Relaxed structures: amorphous Si24Ge15Se51S10

A learned potential made each cell by melting and quenching, and DFT then relaxed it at 0 K.

A cell of the glass, with its volume free (15 Ge, 10 S, 51 Se and 24 Si atoms), relaxed in r2SCAN+rVV10:
100
Lattice="14.337 0 0 0 14.337 0 0 0 14.337" pbc="T T T"
S 0.994 7.116 0.137
Si 7.039 13.896 0.095
S 8.473 1.155 0.221
Se 6.247 4.726 0.484
Se 0.433 11.456 0.632
Se 12.054 1.929 0.724
Ge 8.345 6.258 0.804
Se 1.376 0.816 0.872
Se 2.933 4.207 0.859
Se 11.102 12.081 1.055
Se 12.043 5.395 1.435
Se 6.878 8.121 1.442
Ge 13.848 3.478 1.534
Ge 4.44 6.289 1.558
Ge 12.942 7.945 1.754
Si 1.009 13.205 2.016
Se 7.353 12.985 2.162
Si 8.019 0.838 2.282
Se 10.453 8.287 2.532
Se 3.009 12.72 2.915
Se 6.263 2.094 3.059
Si 12.123 12.079 3.167
Se 8.526 5.218 3.302
Ge 10.714 6.053 3.271
Se 13.585 13.812 3.354
Se 5.002 9.915 3.635
Se 9.603 1.444 3.8
Se 5.07 5.509 3.83
Ge 6.87 7.45 3.796
Se 0.987 6.255 3.856
Se 13.199 10.222 3.92
Ge 2.51 10.509 3.9
Se 13.27 2.941 4.043
Se 2.709 2.985 4.15
Ge 9.279 9.328 4.638
Se 10.481 12.428 4.672
Si 7.62 1.876 4.877
Si 13.768 5.066 4.939
Ge 2.968 5.318 5.283
S 11.881 6.046 5.266
Si 0.858 2.503 5.383
Ge 3.695 1.036 5.624
Ge 11.4 10.306 5.655
Si 5.188 10.017 5.847
S 7.464 3.507 6.218
Se 7.035 0.163 6.292
Se 1.263 0.566 6.343
Se 3.375 11.437 6.311
Se 8.918 7.485 6.545
Se 7.149 10.914 6.631
Se 0.306 4.176 6.874
Se 5.182 8.026 6.969
Si 6.376 2.059 7.411
Si 7.312 8.786 7.465
S 4.321 2.36 7.551
Se 1.139 8.785 7.578
Ge 12.546 11.384 7.704
Ge 11.116 6.685 8.186
Si 2.435 10.52 8.239
Se 10.609 4.18 8.566
Se 10.249 12.117 8.619
Ge 10.538 0.354 8.666
Se 13.047 0.28 8.864
Se 7.055 5.557 8.937
Se 1.38 12.203 9.334
Se 13.718 6.226 9.371
Se 12.244 9.52 9.367
Se 7.376 1.825 9.468
Si 14.227 8.484 9.514
S 7.572 9.118 9.554
S 4.041 10.11 9.554
Se 4.692 13.737 10.246
Si 7.864 7.152 10.306
Si 7.147 3.837 10.468
Si 3.346 11.915 10.494
Se 10.175 7.068 10.635
Si 10.379 4.737 10.7
Si 12.669 14.272 11.02
Ge 10.217 12.05 11.169
Se 10.413 0.328 11.335
Se 1.074 8.885 11.41
S 5.319 3.876 11.533
Si 13.755 5.671 11.615
S 8.761 3.929 11.86
Se 12.815 12.047 11.875
Se 1.227 4.358 12.008
Se 14.257 1.097 12.075
Se 12.059 4.237 12.144
Se 7.061 7.317 12.405
Si 5.04 13.178 12.431
Se 3.36 11.656 12.741
Si 5.587 5.577 12.807
S 3.844 6.787 12.755
Si 14.065 7.661 12.841
Se 7.166 12.344 12.78
Si 2.268 5.584 13.622
Se 12.291 8.699 13.723
Se 4.993 0.492 13.974
Si 13.634 0.583 14.226
Si 12.968 12.63 14.192

A cell of the glass, with its volume free (15 Ge, 10 S, 51 Se and 24 Si atoms), relaxed in r2SCAN+rVV10:
100
Lattice="14.3139 0 0 0 14.3139 0 0 0 14.3139" pbc="T T T"
S 5.607 5.665 0.086
Se 8.936 0.99 0.241
S 7.9 8.447 0.25
Se 8.66 4.584 0.526
Se 9.704 11.718 0.613
Si 13.648 3.87 0.701
Si 10.147 2.888 0.806
Se 12.352 0.048 0.996
Se 5.333 2.749 1.428
Si 10.198 13.777 1.402
Si 11.509 10.57 1.543
Se 13.15 5.825 1.632
Ge 5.231 0.266 1.681
Se 2.765 5.733 1.7
Se 2.812 0.054 1.934
S 0.064 2.502 2.221
Se 10.921 8.668 2.526
Si 12.579 1.522 2.725
Se 10.772 2.903 2.997
Se 0.636 8.55 2.966
Se 12.998 11.679 2.959
Ge 0.772 5.899 3.186
Se 9.649 13.684 3.636
Si 3.411 0.455 4.067
Se 3.411 10.594 4.075
Se 5.637 14.312 4.067
Ge 12.75 9.073 4.315
Si 11.742 13.097 4.28
Se 7.166 10.631 4.429
S 12.968 0.518 4.583
Se 2.995 2.633 4.756
Si 1.986 8.936 4.797
Se 6.749 6.785 5.109
Se 12.932 6.482 5.2
Ge 8.632 8.443 5.331
Se 3.08 7.003 5.381
Si 5.133 10.162 5.497
Se 2.235 13.673 5.717
S 11.666 11.897 6.037
Si 5.096 7.893 6.189
Ge 10.731 6.654 6.383
Se 0.682 9.714 6.489
Si 2.507 1.435 6.608
Si 7.479 11.266 6.67
Se 8.363 13.358 7.034
S 5.402 11.566 7.112
Ge 14.046 7.516 7.163
Si 10.553 12.938 7.522
Se 8.408 2.493 7.587
Se 8.506 9.569 7.65
S 11.359 4.789 7.811
Se 0.83 2.294 7.919
Se 11.832 8.258 8.008
Se 11.583 0.622 8.096
Ge 6.131 5.292 8.083
Se 4.221 1.368 8.155
Se 5.274 7.638 8.423
Ge 1.373 5.925 8.477
S 8.333 5.985 8.547
Si 9.426 4.196 8.628
Se 0.442 12.765 9.039
Si 2.54 2.172 9.438
Se 11.061 11.763 9.399
Ge 9.204 1.317 9.623
Si 12.619 13.422 9.556
Ge 11.484 6.385 9.726
Se 2.298 7.705 9.994
Se 13.843 5.525 10.294
S 2.951 4.023 10.363
Se 4.371 11.88 10.412
Ge 6.054 13.972 10.481
Se 10.074 3.387 10.64
Ge 5.192 4.728 10.652
Se 13.375 9.229 10.869
Si 0.785 13.704 11.097
S 2.093 1.055 11.22
Si 0.454 7.443 11.236
Se 7.854 12.695 11.494
Se 7.788 6.78 11.606
Ge 6.411 10.734 11.61
Se 12.933 14.273 11.628
Se 9.905 9.863 11.834
Se 6.548 3.09 11.969
Si 3.806 12.561 12.514
Ge 4.027 5.913 12.585
Si 11.916 9.094 12.629
Se 4.842 0.284 12.777
Se 1.544 12.392 12.838
Si 9.212 7.99 12.894
Se 4.512 8.277 12.853
Se 0.931 3.734 13.36
Se 11.221 7.034 13.376
Si 6.513 7.38 13.369
Se 0.783 7.549 13.47
Se 11.888 3.251 13.68
Si 1.994 5.654 13.931
Se 5.005 11.304 13.998
Se 13.008 10.412 14.123
Si 6.616 3.71 14.164
Ge 6.562 13.327 14.166

A cell of the glass, with its volume free (15 Ge, 10 S, 51 Se and 24 Si atoms), relaxed in r2SCAN+rVV10:
100
Lattice="14.2125 0 0 0 14.2125 0 0 0 14.2125" pbc="T T T"
Si 8.857 2.287 0.289
Se 11.877 5.076 0.327
S 6.728 6.605 0.541
Ge 1.379 6.78 0.523
Se 7.582 0.368 0.628
Si 7.054 4.496 0.566
Si 4.672 6.048 0.888
Se 4.925 3.778 0.967
Ge 12.583 8.184 1.127
Se 10.103 8.465 1.113
Se 1.554 4.427 1.396
Si 14.106 12.254 1.439
Se 3.493 11.229 1.467
Se 13.056 0.003 1.693
Se 8.627 3.737 2.045
S 13.02 10.522 1.961
Ge 10.69 11.188 2.404
Si 1.761 11.932 2.839
Se 3.908 6.928 2.899
Se 7.795 11.82 2.948
Si 7.916 14.157 2.867
Si 2.261 5.368 3.307
Si 9.998 8.165 3.357
Ge 11.542 13.404 3.465
Se 9.84 0.918 3.582
Se 10.913 6.12 3.703
Se 7.717 8.02 3.689
Se 6.158 0.782 4.126
Se 0.551 6.618 4.202
Se 2.212 13.706 4.238
Se 12.75 3.24 4.291
Se 1.166 10.331 4.37
Se 10.961 9.834 4.494
Se 3.057 3.677 4.662
Se 4.916 10.384 4.808
Si 6.896 11.488 5.046
Si 13.84 4.936 5.429
Se 12.626 13.817 5.58
Si 1.881 12.027 5.734
Si 7.791 8.418 5.897
Si 6.498 13.601 5.926
Ge 10.602 5.545 6.021
Si 12.873 1.805 6.097
Si 1.478 3.865 6.298
Ge 9.389 3.29 6.442
S 8.029 10.449 6.527
Si 3.89 11.36 6.622
Se 6.087 7.142 6.712
Se 8.265 0.335 6.988
S 12.681 5.803 6.988
Se 0.806 1.839 7.088
Se 9.614 7.591 7.175
Se 13.968 8.718 7.408
Se 4.837 13.284 7.448
S 0.677 12.422 7.456
Se 11.388 2.361 7.73
Se 2.223 5.542 7.723
Se 4.455 2.492 7.956
Ge 7.728 6.369 8.28
Se 3.453 9.897 8.346
Ge 1.124 10.422 8.346
Se 8.233 4.124 8.548
Ge 4.534 4.859 8.698
S 10.693 12.728 8.841
Si 8.733 13.571 8.997
Ge 13.712 8.129 9.729
Ge 1.196 4.951 9.981
S 9.941 9.722 9.967
Se 7.26 12.119 9.958
Si 3.886 2.092 10.082
Ge 13.202 2.629 10.108
Se 6.929 7.431 10.247
S 2.326 0.674 10.446
Se 9.19 1.078 10.423
Se 14.077 10.492 10.433
Se 1.618 7.394 10.627
Si 10.929 13.814 10.685
Se 13.014 0.264 11.046
Se 11.132 3.712 10.962
Se 3.481 4.179 11.001
Si 8.816 8.367 11.144
Si 8.931 11.157 11.215
Se 5.545 1.161 11.361
Se 10.009 6.528 11.6
Ge 12.397 6.914 11.599
Si 3.716 14.188 11.931
Se 3.906 11.895 11.973
Se 10.378 12.413 12.433
Ge 0.932 9.497 12.587
Se 14.086 3.057 12.736
Se 7.893 9.768 12.7
Se 7.919 3.581 12.863
Se 12.633 9.012 12.92
Si 11.795 3.321 13.078
Ge 13.882 5.504 13.222
Se 3.47 6.881 13.394
Se 0.543 12.146 13.421
Si 2.802 12.428 13.887
S 3.131 0.319 13.97
S 10.817 1.624 13.979

A cell of the glass, with its volume free (15 Ge, 10 S, 51 Se and 24 Si atoms), relaxed in r2SCAN+rVV10:
100
Lattice="14.394 0 0 0 14.394 0 0 0 14.394" pbc="T T T"
Si 2.129 5.001 0.015
Se 5.205 1.675 0.078
Se 11.496 10.726 0.092
Se 9.258 13.777 0.188
Se 7.755 4.719 0.809
Se 2.146 7.138 0.794
Se 12.963 13.784 0.957
Si 7.629 6.994 1.125
Se 2.619 13.934 1.394
Si 4.789 0.236 1.742
Se 2.193 3.415 1.692
Si 12.57 11.72 1.846
S 6.281 13.165 1.792
Ge 4.726 3.618 2.267
S 5.863 7.54 2.299
Se 12.602 4.2 2.418
Se 0.198 10.945 2.507
Se 9.225 7.784 2.556
Ge 1.769 6.573 3.09
S 7.533 10.647 3.191
Se 3.725 10.903 3.228
Se 12.493 7.691 3.405
Se 10.954 11.583 3.448
Si 5.769 11.826 3.428
Si 7.323 8.549 3.513
Ge 13.911 5.805 3.585
Se 4.64 1.484 3.702
Ge 2.211 0.518 3.765
Se 9.905 2.196 3.945
Ge 3.506 5.111 4.061
Ge 14.021 9.319 4.149
Si 11.57 3.684 4.387
Se 7.055 4.622 4.425
Se 1.736 8.382 4.63
Ge 3.257 12.731 4.799
Se 13.253 13.813 5.312
Se 2.033 3.621 5.364
Si 8.909 3.662 5.386
Se 5.609 12.86 5.424
Se 10.459 5.327 5.534
Si 11.975 11.867 5.452
Si 14.379 4.709 5.685
Se 7.276 8.282 5.787
Se 13.097 2.842 5.902
Si 6.512 6.143 6.05
Se 4.224 6.448 6.031
Se 13.145 10.09 6.217
Se 2.037 11.756 6.645
Se 5.047 2.671 6.93
Se 10.301 12.226 6.895
S 8.572 2.466 7.122
Ge 0.47 13.477 7.117
S 0.042 6.141 7.207
Se 1.776 1.01 7.442
Ge 3.372 4.383 7.534
Ge 11.456 14.298 7.577
Si 6.864 3.349 8.068
Se 7.118 5.639 8.197
Se 5.638 13.896 8.576
Se 13.415 13.05 8.956
Ge 0.048 4.819 9.076
Ge 0.592 2.177 9.253
S 13.738 8.974 9.616
Se 9.146 13.93 9.627
Si 7.087 0.427 10.067
Se 12.352 5.412 10.132
Se 1.833 6.026 10.148
Se 6.938 2.709 10.269
S 11.782 1.75 10.365
S 5.76 10.726 10.365
Se 2.682 2.441 10.483
Si 5.116 12.766 10.473
Se 2.854 12.949 10.66
Ge 13.689 0.526 10.808
Si 12.665 7.567 10.82
Se 2.634 9.101 10.933
Se 10.611 8.585 10.969
Si 10.4 0.461 11.385
Si 0.418 9.228 11.457
Si 2.162 4.331 11.597
Se 8.954 5.17 11.678
S 11.622 13.117 11.901
Si 2.596 11.122 11.988
Se 6.318 13.932 12.022
Se 5.785 7.832 12.269
Si 5.813 10.11 12.422
Si 9.626 7.209 12.466
S 13.817 7.757 12.62
Se 0.416 11.202 12.632
Se 3.914 4.77 12.994
Se 0.409 4.255 13.1
Ge 8.944 1.381 13.166
Si 7.726 8.152 13.459
Se 7.734 10.449 13.604
Se 4.166 11.125 13.661
Si 9.647 4.676 13.826
Si 11.25 12.964 13.999
Se 10.806 2.799 14.087
Ge 2.704 1.61 14.166
Se 10.979 6.513 14.198

A cell of the glass, with its volume free (15 Ge, 10 S, 51 Se and 24 Si atoms), relaxed in r2SCAN+rVV10:
100
Lattice="14.2873 0 0 0 14.2873 0 0 0 14.2873" pbc="T T T"
Ge 2.085 11.126 0.047
S 0.601 4.021 0.075
Se 5.811 7.438 0.091
Se 0.692 0.303 0.348
Se 3.936 12.977 0.547
Se 11.681 12.667 0.649
Se 13.197 6.748 0.934
S 6.817 10.723 1.015
Se 3.46 9.615 1.662
S 4.05 5.045 1.826
Se 9.786 1.983 1.896
Si 3.462 2.999 1.86
Si 5.01 11.39 1.903
Ge 9.098 6.717 2.012
Ge 11.456 5.758 2.341
Se 9.893 9.066 2.428
Ge 11.645 3.251 2.878
Si 13.967 7.471 2.923
Se 14.22 9.8 2.916
Se 4.685 1.522 3.069
Se 1.54 3.013 3.104
Ge 13.206 1.181 3.641
Se 1.824 6.947 3.564
Si 2.021 9.195 3.586
Se 6.872 4.831 3.812
Se 6.332 8.472 3.913
Se 5.337 12.241 3.897
Ge 9.692 1.268 4.135
Si 8.685 9.094 4.298
Se 12.574 6.449 4.368
Si 2.891 1.776 4.485
Se 11.274 13.856 4.511
S 2.164 14.148 5.036
Se 7.539 1.153 5.084
Se 10.482 3.361 5.163
Si 7.067 6.66 5.208
Se 8.657 11.125 5.221
Ge 7.972 3.482 5.394
S 9.063 7.354 5.545
Se 2.848 10.006 5.465
Ge 5.351 10.335 5.562
S 13.728 2.023 5.779
Se 12.103 9.645 6.043
Se 3.511 3.179 6.182
Si 0.556 0.357 6.412
Se 13.831 12.622 6.622
Ge 11.446 13.121 6.966
Se 5.937 6.247 7.135
Ge 10.213 10.813 7.193
Ge 7.151 4.186 7.607
Se 4.978 0.18 7.678
Se 12.257 6.528 7.76
Si 3.406 1.873 8.029
Si 12.77 8.728 7.957
S 0.615 8.99 8.015
Se 9.581 1.759 8.209
Se 1.382 0.943 8.505
Se 9.148 5.314 8.616
Ge 11.31 0.213 9.149
Se 2.291 11.834 9.211
Se 12.586 3.405 9.405
Ge 6.445 2.543 9.497
Si 10.291 3.456 9.484
Se 3.627 8.109 9.536
Ge 4.328 13.072 9.451
Se 1.097 5.637 9.645
Si 13.084 5.616 9.649
Se 5.785 11.182 9.634
Se 4.066 3.28 9.668
Si 1.34 7.897 9.682
Se 11.727 9.734 9.768
Se 9.403 12.888 9.767
Si 3.72 10.299 10.064
Ge 7.629 4.577 10.62
S 7.231 6.715 11.217
Se 1.346 2.435 11.53
Si 12.707 8.573 11.473
Se 12.092 6.372 11.56
Se 4.348 14.16 11.582
Se 9.592 3.569 11.652
Se 0.7 8.821 11.675
Se 13.36 12.705 11.798
Si 9.526 12.18 11.874
Se 8.257 10.253 12.166
Se 3.801 10.287 12.468
S 3.384 5.437 12.642
Si 4.921 12.31 12.778
Si 11.62 11.652 12.854
Se 12.169 1.769 13.176
Si 2.337 3.669 13.155
Si 7.471 6.296 13.281
Si 0.084 2.179 13.424
Se 11.958 9.467 13.428
Si 7.108 11.734 13.417
Se 8.389 13.587 13.372
Se 6.725 4.113 13.674
Si 13.024 13.969 13.683
Se 9.556 6.755 13.867
S 3.607 2.25 14.167
Si 4.888 5.371 14.19

A cell of the glass, with its volume free (15 Ge, 10 S, 51 Se and 24 Si atoms), relaxed in r2SCAN+rVV10:
100
Lattice="14.1943 0 0 0 14.1943 0 0 0 14.1943" pbc="T T T"
Se 10.954 10.055 0.061
Si 11.202 12.359 0.201
Se 9.209 13.52 0.308
Se 6.58 4.693 0.374
Se 10.241 5.651 0.711
Si 8.075 6.34 0.906
Se 1.792 6.619 1.015
Se 4.999 13.568 1.281
Se 1.123 14.139 1.34
Ge 2.451 4.382 1.72
Ge 6.971 8.881 1.774
Se 4.588 8.964 1.875
Se 7.917 11.024 2.065
Si 11.84 10.182 2.179
Se 12.202 12.428 2.23
Ge 8.83 2.459 2.453
Si 3.03 13.528 2.454
Se 13.736 8.957 2.607
Se 12.78 4.662 2.842
Si 6.124 12.23 2.776
Se 10.979 1.296 3.057
Ge 0.599 3.496 3.127
Se 7.801 7.059 3.066
Se 4.351 4.527 3.201
Si 0.867 1.1 3.326
Se 2.475 11.451 3.319
Si 4.602 10.626 3.49
Si 11.401 3.237 4.048
Se 3.025 0.947 4.054
Se 9.459 4.338 4.078
Se 10.662 9.524 4.06
Se 7.187 1.676 4.328
Ge 4.573 7.46 4.41
Ge 7.039 13.514 4.568
Se 2.175 8.041 4.683
Si 12.78 8.969 4.689
Se 13.692 14.12 4.763
Si 3.408 4.203 5.304
Se 1.175 4.286 5.294
Se 9.141 12.92 5.302
Se 5.282 9.758 5.473
S 12.932 7.235 5.966
S 5.337 13.182 6.047
S 12.234 3.173 6.064
Ge 2.606 9.931 6.134
Ge 9.092 1.101 6.17
Se 13.753 10.484 6.156
Si 13.155 1.306 6.504
Se 4.338 2.444 6.452
Se 7.469 4.339 6.831
Se 4.019 5.869 6.781
Si 13.757 8.559 7.427
Si 5.343 4.115 7.57
Se 11.736 14.113 7.715
Se 0.828 1.577 7.782
Si 6.31 13.239 7.934
S 6.719 7.644 8.066
Se 7.484 11.255 8.076
Se 10.294 6.262 8.199
Se 7.599 0.824 8.267
Se 1.69 8.161 8.279
Ge 7.979 5.837 8.567
Se 13.395 4.665 9.324
Se 4.414 13.273 9.263
Se 12.714 8.678 9.445
Se 10.025 2.798 9.507
Si 11.663 1.168 9.639
Ge 13.825 2.333 9.677
Si 11.157 4.765 9.707
Se 5.116 3.587 9.762
Si 6.448 8.451 10.027
S 4.729 9.722 9.994
S 1.039 11.367 9.963
Si 0.669 9.318 10.051
Si 8.29 11.278 10.181
Se 10.509 11.787 10.424
Ge 6.839 4.973 10.622
Se 8.51 9.08 10.762
Si 4.964 11.721 10.825
Se 1.38 1.787 11.258
Si 10.87 13.861 11.304
Se 5.693 6.857 11.473
Se 1.634 5.535 11.622
S 10.845 5.758 11.595
Se 6.994 12.23 11.776
S 1.067 8.833 12.109
Ge 1.258 11.388 12.331
Se 7.383 1.568 12.359
Ge 7.757 3.892 12.639
Se 3.646 11.917 12.635
Si 9.494 0.834 12.806
Si 1.496 3.501 12.752
Se 12.552 13.383 12.833
Ge 2.951 7.294 12.906
Si 10.056 4.384 13.021
Se 11.129 2.397 13.284
Ge 14.041 6.055 13.518
S 13.994 3.728 13.944
S 7.691 8.137 14.013
Se 3.316 3.096 14.077
